Relaxed structures: P63/mmc Ru2B3(10-11) on P-62m TaN(10-10)

2 cells of Ru2B3(10-11) on 5 of TaN(10-10), with [1-210] along [1-213]; the film is strained by +2.7% and −2.9% in the plane and +0.1% along its normal. The learned potential PET-MAD placed the film on the substrate, for up to three pairs of terminations. DFT then relaxed up to 6 Å on each side of the interface, with the rest of the substrate held and the rest of the film rigid, and the same atoms of each slab alone.

The interface (60 B, 45 N, 40 Ru and 45 Ta atoms), relaxed in r2SCAN+rVV10:
190
Lattice="2.905 5.1927 0 -11.6199 5.1927 0 0 0 38.4" pbc="T T F"
N -2.9 1.69 6.801
N 0.005 1.69 6.801
Ta -10.167 5.429 6.826
Ta -7.262 5.429 6.826
Ta -4.357 5.429 6.826
Ta -1.452 5.429 6.826
Ta 1.453 5.429 6.826
N -8.71 6.883 6.801
N -5.805 6.883 6.801
N -2.9 6.883 6.801
N -8.713 4.234 7.752
N -5.808 4.234 7.752
N -2.903 4.234 7.752
N 0.002 4.234 7.752
N -8.713 9.427 7.752
Ta -4.355 2.652 8.091
Ta -1.45 2.652 8.091
Ta 1.455 2.652 8.091
Ta -7.26 7.845 8.091
Ta -4.355 7.845 8.091
Ta 0.001 0 9.619
N -2.903 2.042 9.585
N 0.002 2.042 9.585
Ta -8.714 5.192 9.619
Ta -5.809 5.192 9.619
Ta -2.904 5.192 9.619
Ta 0.001 5.192 9.619
N -8.712 7.235 9.585
N -5.807 7.235 9.585
N -2.903 7.235 9.585
Ta -4.357 2.595 11.097
Ta -1.452 2.595 11.097
Ta 1.453 2.595 11.097
Ta -7.262 7.788 11.097
Ta -4.357 7.788 11.097
N -8.715 4.173 11.376
N -5.81 4.173 11.376
N -2.905 4.173 11.376
N 0 4.173 11.376
N -8.715 9.366 11.376
N -2.905 1.577 12.34
N 0 1.577 12.34
N -8.715 6.769 12.34
N -5.81 6.769 12.34
N -2.905 6.769 12.34
Ta -10.167 5.193 12.607
Ta -7.262 5.193 12.607
Ta -4.357 5.193 12.607
Ta -1.452 5.193 12.607
Ta 1.452 5.193 12.607
Ta -5.813 2.601 14.128
Ta -2.919 2.617 14.086
Ta -0.003 2.613 14.075
N -8.685 4.629 14.109
N -5.801 4.64 14.134
N -0.016 4.644 14.085
N -2.923 4.656 14.122
Ta -8.7 7.788 14.103
Ta -5.791 7.785 14.122
N -8.703 9.824 14.065
Ta 1.452 5.207 15.538
Ta -10.144 5.207 15.559
Ta -7.235 5.199 15.649
Ta -1.466 5.207 15.604
Ta -4.364 5.215 15.671
N -2.927 1.58 15.814
N -0.005 1.57 15.792
N -8.69 6.767 15.875
N -5.777 6.79 15.906
N -2.923 6.797 15.925
N -8.697 9.345 16.66
N -0.015 4.165 16.792
N -8.673 4.209 16.89
N -2.9 4.19 16.888
Ta 1.44 2.626 17.029
N -5.804 4.227 17.007
Ta -1.473 2.547 17.061
Ta -4.342 2.589 17.115
Ta -7.236 7.825 17.125
Ta -4.359 7.803 17.257
N -2.865 1.827 18.414
N -0.044 2.014 18.388
Ta -8.626 10.337 18.404
Ta -8.762 5.492 18.517
Ta 0.116 5.067 18.62
Ta -2.839 5.311 18.6
N -5.854 7.275 18.634
N -8.764 7.644 18.604
N -2.795 7.333 18.671
Ta -5.761 5.33 18.864
B -0.157 1.833 19.808
B -5.006 2.661 19.863
B -3.958 4.065 20.12
B -8.762 8.185 20.051
B -10.248 5.892 20.351
Ru -3.042 1.851 20.47
Ru -1.656 4.011 20.451
Ru -6.864 7.371 20.75
Ru -8.383 4.795 20.836
Ru 2.246 5.25 20.939
Ru 0.933 2.835 21.11
B 0.153 4.893 21.184
B -7.515 9.402 21.227
B -8.918 6.843 21.329
Ru -4.627 5.88 21.38
Ru -6.135 3.434 21.476
B -4.399 2.353 21.907
B -2.876 4.895 21.862
B -6.649 5.552 21.866
B -5.206 7.995 21.862
B -2.033 1.026 22.301
B -0.578 3.582 22.409
B -4.395 4.092 22.541
B -2.955 6.671 22.465
B -8.406 9.969 22.836
Ru -1.13 5.636 22.933
B -9.853 7.387 22.915
Ru -2.588 3.029 22.951
Ru -8.065 6.343 23.313
Ru -6.634 8.906 23.282
Ru -0.264 1.644 23.422
Ru 1.198 4.281 23.471
B -10.076 5.763 23.837
Ru -5.788 4.963 23.898
Ru -4.341 7.535 23.864
B -8.619 8.381 23.855
B -3.994 3.885 24.328
B -2.55 6.485 24.306
B -7.806 4.417 24.381
B -6.342 7.024 24.397
B -1.661 2.502 24.832
B -0.228 5.118 24.841
B -5.503 3.053 24.942
B -4.048 5.651 24.948
B 0.625 1.152 25.361
Ru -3.691 1.98 25.364
B 2.078 3.748 25.361
Ru -2.238 4.577 25.364
Ru -9.205 5.27 25.781
Ru -7.753 7.866 25.781
Ru 0.071 3.2 25.912
Ru 1.523 5.796 25.912
Ru -6.898 3.888 26.326
Ru -5.445 6.485 26.326
B -9.759 7.324 26.331
B -8.306 9.92 26.331
B -5.096 2.815 26.748
B -3.644 5.412 26.748
B -7.463 5.957 26.865
B -6.011 8.553 26.865
B -2.802 1.445 27.296
B -1.35 4.042 27.296
B -5.144 4.574 27.396
B -3.691 7.17 27.396
B 0.947 2.681 27.837
Ru -3.352 3.506 27.824
B 2.4 5.277 27.837
Ru -1.9 6.102 27.824
Ru -8.869 6.807 28.239
Ru -7.417 9.403 28.239
Ru -1.059 2.132 28.375
Ru 0.394 4.728 28.375
Ru -6.571 5.425 28.747
Ru -5.119 8.022 28.747
B -10.876 6.262 28.803
B -9.424 8.858 28.803
B -4.766 4.349 29.197
B -3.313 6.945 29.197
B -8.558 4.881 29.368
B -7.106 7.477 29.368
B -6.3 3.534 29.791
B -4.847 6.13 29.791
B -2.53 3 29.888
B -1.077 5.596 29.888
Ru -4.55 2.483 30.297
Ru -3.097 5.079 30.297
B -0.173 1.615 30.375
B 1.279 4.211 30.375
Ru -2.165 1.05 30.718
Ru -0.712 3.647 30.718
Ru -9.981 5.748 30.719
Ru -8.529 8.344 30.719
B 1.071 2.61 31.119
B 2.523 5.206 31.119
Ru -7.619 4.369 31.223
Ru -6.167 6.966 31.223
B -5.864 3.345 31.514
B -4.412 5.941 31.514
B -8.063 6.345 31.584
B -6.611 8.941 31.584

The strained slab of P63/mmc Ru2B3(10-11) alone (60 B and 40 Ru atoms), relaxed in r2SCAN+rVV10:
100
Lattice="2.905 5.1927 0 -11.6199 5.1927 0 0 0 25.6" pbc="T T F"
B -1.014 2.01 7.121
B -4.201 2.99 7.085
B -3.855 4.656 7.294
Ru -2.93 1.459 7.389
Ru -1.684 3.965 7.423
B -10.149 5.829 7.517
B -8.69 8.436 7.5
Ru 0.868 2.7 7.931
Ru -8.362 4.841 7.887
Ru 2.346 5.25 7.942
Ru -6.923 7.44 7.937
B 0.185 4.722 7.971
Ru -5.926 3.512 8.312
B -8.919 6.856 8.266
B -7.441 9.439 8.291
Ru -4.642 6.063 8.46
B -4.242 2.346 8.8
B -2.861 4.968 8.848
B -5.079 8.154 8.788
B -6.621 5.503 8.88
B -1.98 0.992 9.272
B -0.587 3.573 9.257
B -2.879 6.787 9.395
B -4.331 4.15 9.514
B -9.858 7.41 9.844
B -8.393 10.019 9.848
Ru -2.542 3.058 9.926
Ru -1.096 5.658 9.854
Ru -8.052 6.363 10.292
Ru -6.584 8.964 10.281
Ru -0.238 1.676 10.403
Ru 1.208 4.27 10.395
B -10.053 5.804 10.819
Ru -4.267 7.622 10.817
B -8.595 8.405 10.814
Ru -5.747 4.991 10.86
B -2.495 6.524 11.241
B -3.947 3.918 11.29
B -6.284 7.06 11.347
B -7.756 4.459 11.36
B -1.63 2.535 11.799
B -0.182 5.136 11.781
B -5.451 3.088 11.908
B -3.994 5.701 11.895
Ru -3.648 2.011 12.321
Ru -2.196 4.608 12.321
B -10.953 6.375 12.318
B -9.5 8.971 12.318
Ru -9.163 5.3 12.737
Ru -7.71 7.897 12.737
Ru -1.339 0.634 12.869
Ru 0.113 3.23 12.869
Ru -6.855 3.919 13.283
Ru -5.403 6.515 13.283
B -9.716 7.355 13.288
B -8.264 9.951 13.288
B -5.054 2.846 13.704
B -3.602 5.442 13.704
B -7.421 5.988 13.821
B -5.968 8.584 13.821
B -2.76 1.476 14.252
B -1.307 4.072 14.252
B -5.101 4.605 14.352
B -3.649 7.201 14.352
B 0.99 2.712 14.793
Ru -3.31 3.536 14.78
B 2.442 5.308 14.793
Ru -1.858 6.133 14.78
Ru -8.827 6.838 15.195
Ru -7.375 9.434 15.195
Ru -1.016 2.163 15.332
Ru 0.436 4.759 15.332
Ru -6.529 5.456 15.703
Ru -5.076 8.052 15.703
B -10.834 6.292 15.759
B -9.381 8.889 15.759
B -4.724 4.38 16.153
B -3.271 6.976 16.153
B -8.516 4.912 16.324
B -7.063 7.508 16.324
B -6.257 3.565 16.747
B -4.805 6.161 16.747
B -2.487 3.031 16.844
B -1.035 5.627 16.844
B -0.131 1.645 17.332
Ru -4.507 2.513 17.253
B 1.321 4.242 17.332
Ru -3.055 5.11 17.253
Ru -2.122 1.081 17.674
Ru -0.67 3.678 17.674
Ru -9.939 5.779 17.675
Ru -8.486 8.375 17.675
B 1.113 2.64 18.075
B 2.565 5.237 18.075
Ru -7.577 4.4 18.179
Ru -6.124 6.997 18.179
B -5.822 3.376 18.471
B -4.369 5.972 18.471
B -8.021 6.375 18.54
B -6.568 8.972 18.54

The interface (60 B, 45 N, 40 Ru and 45 Ta atoms), relaxed in r2SCAN+rVV10:
190
Lattice="2.905 5.1927 0 -11.6199 5.1927 0 0 0 38.4" pbc="T T F"
Ta -5.803 2.646 6.693
Ta -2.898 2.646 6.693
Ta 0.007 2.646 6.693
Ta -8.708 7.839 6.693
Ta -5.803 7.839 6.693
N -8.712 4.528 6.831
N -5.807 4.528 6.831
N -2.902 4.528 6.831
N 0.003 4.528 6.831
N -8.712 9.721 6.831
Ta -10.164 5.159 8.188
Ta -7.259 5.159 8.188
Ta -4.354 5.158 8.188
Ta -1.449 5.159 8.188
Ta 1.456 5.159 8.188
N -2.901 1.628 8.413
N 0.004 1.628 8.413
N -8.711 6.821 8.413
N -5.806 6.821 8.413
N -2.901 6.821 8.413
N -8.712 4.198 9.499
N -5.807 4.198 9.499
N -2.902 4.198 9.499
N 0.003 4.198 9.499
N -8.712 9.39 9.499
Ta -4.355 2.612 9.722
Ta -1.45 2.612 9.722
Ta 1.455 2.612 9.722
Ta -7.26 7.804 9.722
Ta -4.355 7.804 9.722
Ta 0.002 0.012 11.238
N -2.903 2.032 11.217
N 0.002 2.032 11.217
Ta -8.713 5.205 11.238
Ta -5.808 5.205 11.238
Ta -2.903 5.205 11.238
Ta 0.002 5.205 11.238
N -8.713 7.225 11.217
N -5.808 7.225 11.217
N -2.903 7.225 11.217
Ta -4.357 2.596 12.729
Ta -1.452 2.596 12.729
Ta 1.453 2.596 12.729
Ta -7.262 7.789 12.729
Ta -4.357 7.789 12.729
N -8.715 4.173 12.996
N -5.81 4.173 12.996
N -2.905 4.173 12.996
N 0 4.173 12.996
N -8.715 9.366 12.996
N -2.908 1.587 13.973
N 0.001 1.582 13.961
N -8.711 6.773 13.958
N -5.808 6.77 13.961
N -2.906 6.776 13.967
Ta -10.165 5.194 14.218
Ta -7.259 5.191 14.229
Ta -4.359 5.191 14.22
Ta -1.454 5.196 14.219
Ta 1.449 5.197 14.222
Ta 0.002 2.596 15.738
N -8.7 4.635 15.72
N -5.814 4.611 15.73
N -2.904 4.635 15.691
N -0.015 4.631 15.723
Ta -8.718 7.8 15.72
Ta -5.797 7.78 15.731
N -8.713 9.842 15.718
Ta -2.907 2.594 15.758
Ta -2.905 7.761 15.76
Ta -7.264 5.208 17.217
Ta -4.338 5.164 17.199
Ta -1.463 5.17 17.227
Ta 1.429 5.232 17.181
Ta -10.158 5.268 17.168
N -2.894 1.539 17.525
N 0.011 1.595 17.536
N -5.79 6.732 17.487
N -2.912 6.729 17.546
N -8.734 6.795 17.504
N -2.919 4.096 18.291
N -8.758 9.525 18.431
N -8.652 4.194 18.456
N -5.836 4.187 18.474
Ta -7.279 7.93 18.534
Ta -1.44 2.669 18.641
N -0.009 4.244 18.559
Ta -4.305 2.563 18.714
Ta 1.43 2.679 18.726
Ta -4.382 7.714 18.746
B -6.016 4.809 19.813
B -8.549 9.575 19.876
B -8.434 7.882 20.345
B -2.43 6.134 20.504
Ru -8.308 4.381 20.551
Ru -0.58 5.061 20.704
Ru -6.713 6.673 20.665
B -3.815 3.522 20.751
Ru -2.068 2.397 20.995
Ru -4.327 5.546 21.108
Ru -5.84 2.952 21.166
Ru 0.359 0.903 21.333
B -5.041 7.665 21.337
B -2.502 4.495 21.434
B -4.039 1.826 21.481
Ru 1.726 3.582 21.531
B -0.273 3.053 21.921
B 1.164 5.665 21.925
B -9.569 5.111 22.046
B -8.127 7.636 22.014
B -7.279 3.801 22.501
B -5.763 6.314 22.548
B -9.652 6.861 22.601
B -8.174 9.469 22.615
B -3.478 4.986 23.004
B -4.926 2.383 23.051
Ru -7.828 5.798 23.082
Ru -6.372 8.393 23.082
Ru -1.671 3.933 23.407
Ru -0.248 6.481 23.423
Ru -5.5 4.434 23.589
Ru -4.043 7.045 23.594
Ru 0.582 2.525 23.976
B -3.673 3.366 23.973
Ru 2.052 5.142 23.972
B -2.24 5.954 23.992
B -9.243 6.656 24.432
B -7.789 9.262 24.441
B -1.424 2.01 24.502
B 0.053 4.587 24.517
B -6.914 5.286 24.981
B -5.466 7.883 24.984
B -10.747 5.832 25.065
B -9.3 8.426 25.053
B -4.616 3.925 25.49
Ru -8.932 4.754 25.493
B -3.164 6.522 25.49
Ru -7.479 7.351 25.493
Ru -2.827 2.851 25.91
Ru -1.374 5.447 25.91
Ru -6.623 3.377 26.041
Ru -5.17 5.973 26.041
Ru -0.519 1.47 26.455
B -4.833 2.309 26.46
Ru 0.933 4.066 26.455
B -3.38 4.905 26.46
B -10.338 5.589 26.876
B -8.885 8.185 26.876
B -1.085 3.538 26.994
B 0.368 6.135 26.994
B -8.043 4.219 27.424
B -6.591 6.815 27.424
B -10.385 7.348 27.525
B -8.932 9.944 27.525
B -5.747 2.858 27.965
B -4.294 5.455 27.965
Ru -8.594 6.279 27.953
Ru -7.141 8.876 27.953
Ru -3.943 1.792 28.368
Ru -2.491 4.388 28.368
Ru -6.3 4.906 28.504
Ru -4.848 7.502 28.504
Ru -0.193 3.006 28.875
B -4.498 3.843 28.932
Ru 1.26 5.603 28.875
B -3.045 6.439 28.932
B -10.007 7.123 29.326
B -8.555 9.719 29.326
B -2.18 2.462 29.497
B -0.727 5.059 29.497
B 0.079 1.115 29.92
B 1.531 3.712 29.92
B -7.771 5.774 30.017
B -6.318 8.37 30.017
Ru -9.791 5.257 30.426
Ru -8.338 7.853 30.426
B -5.415 4.388 30.504
B -3.962 6.985 30.504
Ru -3.603 3.329 30.848
Ru -7.406 3.824 30.847
Ru -2.15 5.925 30.848
Ru -5.953 6.421 30.847
B -5.623 2.787 31.248
B -4.171 5.383 31.248
Ru -1.24 1.951 31.352
Ru 0.212 4.547 31.352
B 0.514 0.926 31.643
B 1.967 3.522 31.643
B -1.684 3.926 31.713
B -0.232 6.522 31.713

The interface (60 B, 45 N, 40 Ru and 45 Ta atoms), relaxed in r2SCAN+rVV10:
190
Lattice="2.905 5.1927 0 -11.6199 5.1927 0 0 0 38.4" pbc="T T F"
N -8.71 4.114 6.529
N -5.805 4.114 6.529
N -2.9 4.114 6.529
N 0.005 4.114 6.529
N -8.71 9.307 6.529
Ta -4.353 2.806 6.91
Ta -1.447 2.806 6.91
Ta 1.457 2.806 6.91
Ta -7.257 7.998 6.91
Ta -4.352 7.998 6.91
Ta 0.001 0.018 8.185
Ta -8.714 5.21 8.185
Ta -5.809 5.21 8.185
Ta -2.904 5.21 8.185
Ta 0.001 5.21 8.185
N -2.901 2.041 8.274
N 0.004 2.041 8.274
N -8.711 7.234 8.274
N -5.806 7.234 8.274
N -2.901 7.234 8.274
Ta -4.356 2.6 9.777
Ta -1.451 2.6 9.777
Ta 1.454 2.6 9.777
Ta -7.26 7.793 9.777
Ta -4.356 7.793 9.777
N -8.714 4.197 9.979
N -5.809 4.197 9.979
N -2.904 4.197 9.979
N 0.001 4.197 9.979
N -8.714 9.389 9.979
N -2.904 1.585 11.006
N 0.001 1.585 11.006
N -8.714 6.778 11.006
N -5.809 6.778 11.006
N -2.904 6.778 11.006
Ta -10.167 5.196 11.247
Ta -7.262 5.196 11.247
Ta -4.357 5.196 11.247
Ta -1.452 5.196 11.247
Ta 1.453 5.196 11.247
Ta -5.81 2.596 12.759
Ta -2.905 2.596 12.759
Ta 0 2.596 12.759
N -8.715 4.636 12.759
N -5.81 4.636 12.759
N -2.905 4.636 12.759
N 0 4.636 12.759
Ta -8.715 7.789 12.759
Ta -5.81 7.789 12.759
N -8.715 9.829 12.759
Ta -10.175 5.187 14.247
Ta -7.258 5.178 14.247
Ta -4.345 5.182 14.275
Ta -1.453 5.196 14.285
Ta 1.442 5.201 14.268
N -2.91 1.588 14.54
N -0.022 1.579 14.516
N -8.727 6.752 14.478
N -5.791 6.75 14.493
N -2.89 6.77 14.528
N -8.715 4.159 15.458
N -5.798 4.17 15.495
N -0.009 4.202 15.538
N -8.728 9.371 15.48
N -2.902 4.208 15.575
Ta 1.431 2.587 15.705
Ta -7.264 7.767 15.665
Ta -4.344 7.777 15.741
Ta -4.349 2.599 15.796
Ta -1.464 2.607 15.787
N -8.754 7.179 17.102
Ta -8.738 5.18 17.22
N -5.762 7.198 17.178
Ta -0.012 0.007 17.261
N -2.885 2.046 17.349
N -0.029 2.055 17.252
Ta -5.823 5.197 17.26
Ta 0.024 5.203 17.346
N -2.937 7.261 17.307
Ta -2.904 5.202 17.412
Ta -7.292 7.75 18.501
Ta -10.119 7.668 18.672
Ta -4.405 7.936 18.747
Ta -4.414 2.678 18.781
Ta -1.406 2.779 18.788
N -8.716 9.181 18.792
N -8.863 4.115 18.888
N -5.848 4.295 19.035
N -3.005 4.111 19.118
N 0.22 4.156 19.073
B -8.285 6.601 20.14
B -6.512 9.201 20.232
B -0.19 1.69 20.339
B 0.886 4.364 20.34
B -5.741 4.947 20.397
Ru -8.64 8.713 20.778
Ru -10.047 5.953 20.892
Ru -2.484 6.732 21.032
B -4.295 7.731 21.004
Ru -3.842 4.092 21.085
Ru -6.332 7.132 21.143
Ru -7.681 4.559 21.313
B -4.52 6.028 21.523
Ru -1.608 2.643 21.646
B -5.837 3.538 21.674
Ru -0.25 5.329 21.788
B 0.127 1.595 22.115
B -3.653 2.216 22.147
B 1.536 4.263 22.078
B -2.193 4.734 22.162
B -7.675 8.001 22.613
B 0.083 3.37 22.75
B -9.135 5.426 22.702
B -1.371 0.789 22.771
B -5.391 6.631 23.107
B -6.836 4.067 23.18
Ru -9.712 7.516 23.192
Ru -8.285 10.083 23.204
Ru -5.041 3.001 23.608
Ru -3.606 5.577 23.584
Ru -7.392 6.123 23.724
Ru -5.952 8.695 23.719
B -5.593 5.042 24.134
B -4.148 7.621 24.122
Ru -2.757 1.633 24.166
Ru -1.31 4.2 24.154
B -0.964 0.547 24.576
B 0.497 3.141 24.566
B -3.309 3.685 24.679
B -1.864 6.263 24.668
B -8.82 6.972 25.097
B -7.364 9.555 25.102
B -1.013 2.311 25.218
B 0.437 4.908 25.215
B -6.513 5.6 25.635
Ru -10.829 6.428 25.638
B -5.061 8.196 25.635
Ru -9.376 9.025 25.638
Ru -4.724 4.525 26.054
Ru -3.271 7.121 26.054
Ru -8.52 5.051 26.186
Ru -7.067 7.648 26.186
Ru -2.416 3.144 26.6
B -6.73 3.983 26.605
Ru -0.964 5.74 26.6
B -5.277 6.579 26.605
B -0.615 2.07 27.021
B 0.837 4.667 27.021
B -4.434 2.616 27.138
B -2.982 5.212 27.138
B -9.941 5.893 27.569
B -8.488 8.489 27.569
B -2.115 1.233 27.669
B -0.662 3.829 27.669
Ru -0.324 0.165 28.098
Ru 1.129 2.761 28.098
B -7.644 4.533 28.11
B -6.191 7.129 28.11
Ru -5.84 3.466 28.512
Ru -4.388 6.062 28.512
Ru -8.197 6.58 28.649
Ru -6.745 9.176 28.649
Ru -3.542 2.084 29.02
Ru -2.09 4.681 29.02
B -6.395 5.517 29.076
B -4.942 8.113 29.076
B -1.737 1.008 29.47
B -0.284 3.604 29.47
B -4.077 4.136 29.641
B -2.624 6.733 29.641
B -1.818 2.789 30.064
B -0.366 5.386 30.064
B -9.668 7.448 30.161
B -8.216 10.044 30.161
Ru -0.068 1.738 30.57
Ru 1.384 4.334 30.57
B -7.312 6.063 30.649
B -5.859 8.659 30.649
Ru -5.5 5.003 30.992
Ru -9.303 5.498 30.992
Ru -4.047 7.6 30.992
Ru -7.851 8.095 30.992
B -7.52 4.461 31.392
B -6.068 7.057 31.392
Ru -3.138 3.625 31.496
Ru -1.685 6.221 31.496
B -1.383 2.6 31.788
B 0.07 5.197 31.788
B -5.034 3.004 31.857
B -3.582 5.6 31.857
